Relaxed surfaces of CuGaMn2 (P4/mmm)

Miller indices refer to the conventional cell with roughly a = 2.7 Å, c = 7.3 Å. A slab's termination, or an adsorbate's site, needn't be the most stable one. Unless it was free, the lattice is the bulk crystal's, which may come from another functional.

A (102) slab (10 Cu, 10 Ga and 20 Mn atoms), relaxed in r2SCAN:
40
Lattice="5.4317 0 0 2.7159 9.2381 0 0 0 23.1666" pbc="T T F"
Ga 2.716 3.027 7.038
Ga 5.432 3.027 7.038
Mn 1.358 0.634 7.092
Mn 4.074 0.634 7.092
Mn 4.074 5.372 7.211
Mn 6.79 5.372 7.211
Cu 2.716 7.602 7.245
Cu 5.432 7.602 7.245
Mn 4.074 8.311 9.327
Mn 6.79 8.311 9.327
Ga 2.716 1.474 9.362
Ga 5.432 1.474 9.362
Mn 1.358 3.814 9.414
Mn 4.074 3.814 9.414
Cu 2.716 6.047 9.401
Cu 5.432 6.047 9.401
Mn 4.074 6.699 11.542
Mn 6.79 6.699 11.542
Mn 1.358 2.196 11.624
Mn 4.074 2.196 11.624
Cu 2.716 4.448 11.583
Cu 5.432 4.448 11.583
Ga 2.716 9.067 11.583
Ga 5.432 9.067 11.583
Mn 1.358 0.584 13.84
Mn 4.074 0.584 13.84
Cu 2.716 2.848 13.765
Cu 5.432 2.848 13.765
Mn 4.074 5.081 13.753
Mn 6.79 5.081 13.753
Ga 2.716 7.421 13.804
Ga 5.432 7.421 13.804
Cu 2.716 1.294 15.922
Cu 5.432 1.294 15.922
Mn 1.358 3.524 15.956
Mn 4.074 3.524 15.956
Ga 2.716 5.868 16.128
Ga 5.432 5.868 16.128
Mn 4.074 8.262 16.075
Mn 6.79 8.262 16.075

A (110) slab (12 Cu, 12 Ga and 24 Mn atoms), relaxed in r2SCAN:
48
Lattice="3.8408 0 0 0 14.9452 0 0 0 23.8821" pbc="T T F"
Ga 0 3.736 7.014
Ga 0 11.209 7.014
Mn 1.92 1.777 7.079
Mn 1.92 5.695 7.079
Mn 1.92 9.25 7.079
Mn 1.92 13.168 7.079
Cu 0 0 7.363
Cu 0 7.473 7.363
Mn 0 1.856 9.038
Ga 1.92 3.736 9.008
Mn 0 5.616 9.038
Mn 0 9.329 9.038
Ga 1.92 11.209 9.008
Mn 0 13.089 9.038
Cu 1.92 0 9.066
Cu 1.92 7.473 9.066
Cu 0 0 10.93
Cu 0 7.473 10.93
Mn 1.92 1.776 10.991
Ga 0 3.736 10.989
Mn 1.92 5.697 10.991
Mn 1.92 9.248 10.991
Ga 0 11.209 10.989
Mn 1.92 13.169 10.991
Mn 0 1.776 12.891
Ga 1.92 3.736 12.893
Mn 0 5.697 12.891
Mn 0 9.248 12.891
Ga 1.92 11.209 12.893
Mn 0 13.169 12.891
Cu 1.92 0 12.952
Cu 1.92 7.473 12.952
Cu 0 0 14.816
Mn 1.92 1.856 14.844
Mn 1.92 5.616 14.844
Cu 0 7.473 14.816
Mn 1.92 9.329 14.844
Mn 1.92 13.089 14.844
Ga 0 3.736 14.874
Ga 0 11.209 14.874
Cu 1.92 0 16.519
Cu 1.92 7.473 16.519
Mn 0 1.777 16.803
Mn 0 5.695 16.803
Mn 0 9.25 16.803
Mn 0 13.168 16.803
Ga 1.92 3.736 16.868
Ga 1.92 11.209 16.868

A (101) slab (20 Cu, 20 Ga and 40 Mn atoms), relaxed in r2SCAN:
80
Lattice="5.4317 0 0 0 15.9016 0 0 0 27.0426" pbc="T T F"
Cu 0 15.765 7.289
Cu 2.716 15.765 7.289
Mn 1.358 5.749 7.935
Mn 4.074 5.749 7.935
Mn 1.358 13.671 7.856
Mn 4.074 13.671 7.856
Ga 0 3.446 8.232
Ga 2.716 3.446 8.232
Ga 0 11.382 8.275
Ga 2.716 11.382 8.275
Mn 1.358 9.104 8.944
Mn 4.074 9.104 8.944
Mn 1.358 1.207 8.983
Mn 4.074 1.207 8.983
Cu 0 7.019 9.732
Cu 2.716 7.019 9.732
Cu 0 14.945 9.762
Cu 2.716 14.945 9.762
Mn 1.358 4.866 10.382
Mn 4.074 4.866 10.382
Mn 1.358 12.794 10.358
Mn 4.074 12.794 10.358
Ga 0 2.594 10.923
Ga 2.716 2.594 10.923
Ga 0 10.535 10.918
Ga 2.716 10.535 10.918
Mn 1.358 0.307 11.591
Mn 4.074 0.307 11.591
Mn 1.358 8.266 11.572
Mn 4.074 8.266 11.572
Cu 0 14.042 12.244
Cu 2.716 14.042 12.244
Cu 0 6.109 12.261
Cu 2.716 6.109 12.261
Mn 1.358 3.95 12.919
Mn 4.074 3.95 12.919
Mn 1.358 11.889 12.896
Mn 4.074 11.889 12.896
Ga 0 1.656 13.521
Ga 2.716 1.656 13.521
Ga 0 9.607 13.521
Ga 2.716 9.607 13.521
Mn 1.358 7.325 14.146
Mn 4.074 7.325 14.146
Mn 1.358 15.264 14.124
Mn 4.074 15.264 14.124
Cu 0 5.172 14.798
Cu 2.716 5.172 14.798
Cu 0 13.105 14.782
Cu 2.716 13.105 14.782
Mn 1.358 3.005 15.451
Mn 4.074 3.005 15.451
Mn 1.358 10.948 15.47
Mn 4.074 10.948 15.47
Ga 0 0.718 16.12
Ga 2.716 0.718 16.12
Ga 0 8.679 16.125
Ga 2.716 8.679 16.125
Mn 1.358 6.42 16.684
Mn 4.074 6.42 16.684
Mn 1.358 14.348 16.66
Mn 4.074 14.348 16.66
Cu 0 4.269 17.28
Cu 2.716 4.269 17.28
Cu 0 12.195 17.311
Cu 2.716 12.195 17.311
Mn 1.358 2.105 18.059
Mn 4.074 2.105 18.059
Mn 1.358 10.11 18.099
Mn 4.074 10.11 18.099
Ga 0 7.832 18.767
Ga 2.716 7.832 18.767
Ga 0 15.768 18.81
Ga 2.716 15.768 18.81
Mn 1.358 13.465 19.108
Mn 4.074 13.465 19.108
Mn 1.358 5.543 19.187
Mn 4.074 5.543 19.187
Cu 0 3.449 19.754
Cu 2.716 3.449 19.754

A (103) slab (24 Cu, 24 Ga and 48 Mn atoms), relaxed in r2SCAN:
96
Lattice="5.4317 0 0 0 22.1109 0 0 0 25.2942" pbc="T T F"
Ga 0 2.82 7.201
Ga 2.716 2.82 7.201
Mn 1.358 5.016 7.739
Mn 4.074 5.016 7.739
Cu 0 18.441 7.826
Cu 2.716 18.441 7.826
Mn 1.358 16.279 7.907
Mn 4.074 16.279 7.907
Cu 0 7.113 8.237
Cu 2.716 7.113 8.237
Mn 1.358 9.303 8.418
Mn 4.074 9.303 8.418
Mn 1.358 20.565 8.374
Mn 4.074 20.565 8.374
Ga 0 0.702 8.748
Ga 2.716 0.702 8.748
Ga 0 11.608 8.82
Ga 2.716 11.608 8.82
Mn 1.358 13.834 9.419
Mn 4.074 13.834 9.419
Mn 1.358 2.959 9.581
Mn 4.074 2.959 9.581
Cu 0 5.129 10.006
Cu 2.716 5.129 10.006
Cu 0 15.942 10.015
Cu 2.716 15.942 10.015
Mn 1.358 18.235 10.056
Mn 4.074 18.235 10.056
Mn 1.358 7.332 10.419
Mn 4.074 7.332 10.419
Ga 0 20.625 10.734
Ga 2.716 20.625 10.734
Ga 0 9.643 10.804
Ga 2.716 9.643 10.804
Mn 1.358 0.826 11.202
Mn 4.074 0.826 11.202
Mn 1.358 11.911 11.303
Mn 4.074 11.911 11.303
Cu 0 14.086 11.748
Cu 2.716 14.086 11.748
Cu 0 3.03 11.817
Cu 2.716 3.03 11.817
Mn 1.358 5.246 12.225
Mn 4.074 5.246 12.225
Mn 1.358 16.331 12.167
Mn 4.074 16.331 12.167
Ga 0 18.631 12.519
Ga 2.716 18.631 12.519
Ga 0 7.577 12.775
Ga 2.716 7.577 12.775
Mn 1.358 9.877 13.127
Mn 4.074 9.877 13.127
Mn 1.358 20.962 13.069
Mn 4.074 20.962 13.069
Cu 0 1.068 13.478
Cu 2.716 1.068 13.478
Cu 0 12.122 13.546
Cu 2.716 12.122 13.546
Mn 1.358 14.297 13.992
Mn 4.074 14.297 13.992
Mn 1.358 3.272 14.092
Mn 4.074 3.272 14.092
Ga 0 16.565 14.49
Ga 2.716 16.565 14.49
Ga 0 5.582 14.561
Ga 2.716 5.582 14.561
Mn 1.358 18.876 14.875
Mn 4.074 18.876 14.875
Mn 1.358 7.973 15.238
Mn 4.074 7.973 15.238
Cu 0 10.266 15.28
Cu 2.716 10.266 15.28
Cu 0 21.079 15.288
Cu 2.716 21.079 15.288
Mn 1.358 1.138 15.714
Mn 4.074 1.138 15.714
Mn 1.358 12.374 15.876
Mn 4.074 12.374 15.876
Ga 0 3.395 16.546
Ga 2.716 3.395 16.546
Ga 0 14.6 16.475
Ga 2.716 14.6 16.475
Mn 1.358 5.643 16.921
Mn 4.074 5.643 16.921
Mn 1.358 16.905 16.876
Mn 4.074 16.905 16.876
Cu 0 19.095 17.057
Cu 2.716 19.095 17.057
Mn 1.358 9.929 17.387
Mn 4.074 9.929 17.387
Cu 0 7.767 17.469
Cu 2.716 7.767 17.469
Mn 1.358 21.192 17.556
Mn 4.074 21.192 17.556
Ga 0 1.277 18.093
Ga 2.716 1.277 18.093
